Relaxed crystal structures

VO(PO4) (Pnma), relaxed in r2SCAN:
{"group": "Pnma", "cell": {"a": 12.054, "b": 6.223, "c": 4.389}, "sites": [["V", "4c", 0.1327, 0.25, 0.1096], ["P", "4c", 0.3733, 0.25, 0.4752], ["O", "4c", 0.9831, 0.25, 0.2069], ["O", "4c", 0.2801, 0.25, 0.2389], ["O", "4c", 0.1345, 0.25, 0.7527], ["O", "8d", 0.1326, 0.5512, 0.1798]]}

V2O5 (Pnma), relaxed in r2SCAN:
{"group": "Pnma", "cell": {"a": 12.766, "b": 6.501, "c": 4.378}, "sites": [["V", "4c", 0.129, 0.25, 0.1251], ["V", "4c", 0.3727, 0.25, 0.4895], ["O", "4c", 0.9885, 0.25, 0.2166], ["O", "4c", 0.2696, 0.25, 0.2445], ["O", "4c", 0.1327, 0.25, 0.7648], ["O", "8d", 0.1313, 0.5354, 0.2118]]}

VO(PO4) (Pnma), relaxed in r2SCAN:
{"group": "Pnma", "cell": {"a": 10.602, "b": 6.139, "c": 5.933}, "sites": [["V", "4c", 0.1371, 0.25, 0.2431], ["P", "4c", 0.3791, 0.25, 0.5503], ["O", "4c", 0.0205, 0.25, 0.0029], ["O", "4c", 0.3064, 0.25, 0.3254], ["O", "4c", 0.0595, 0.25, 0.4651], ["O", "8d", 0.1565, 0.5504, 0.1895]]}

TaVO5 (Pnma), relaxed in r2SCAN:
{"group": "Pnma", "cell": {"a": 13.638, "b": 6.788, "c": 3.968}, "sites": [["Ta", "4c", 0.1239, 0.25, 0.285], ["V", "4c", 0.3741, 0.25, 0.4925], ["O", "4c", 0.9785, 0.25, 0.2438], ["O", "4c", 0.2703, 0.25, 0.2527], ["O", "4c", 0.1234, 0.25, 0.7458], ["O", "8d", 0.126, 0.5408, 0.2312]]}

TaVO5 (P21/c), no spin, relaxed in r2SCAN:
{"group": "P2_1/c", "cell": {"a": 6.771, "b": 3.967, "c": 13.605, "beta": 89.99}, "sites": [["Ta", "4e", 0.2499, 0.2854, 0.1239], ["V", "4e", 0.2497, 0.4926, 0.3741], ["O", "4e", 0.231, 0.2436, 0.9785], ["O", "4e", 0.2681, 0.253, 0.2705], ["O", "4e", 0.2498, 0.7461, 0.1235], ["O", "4e", 0.541, 0.2309, 0.1168], ["O", "4e", 0.959, 0.2314, 0.1352]]}
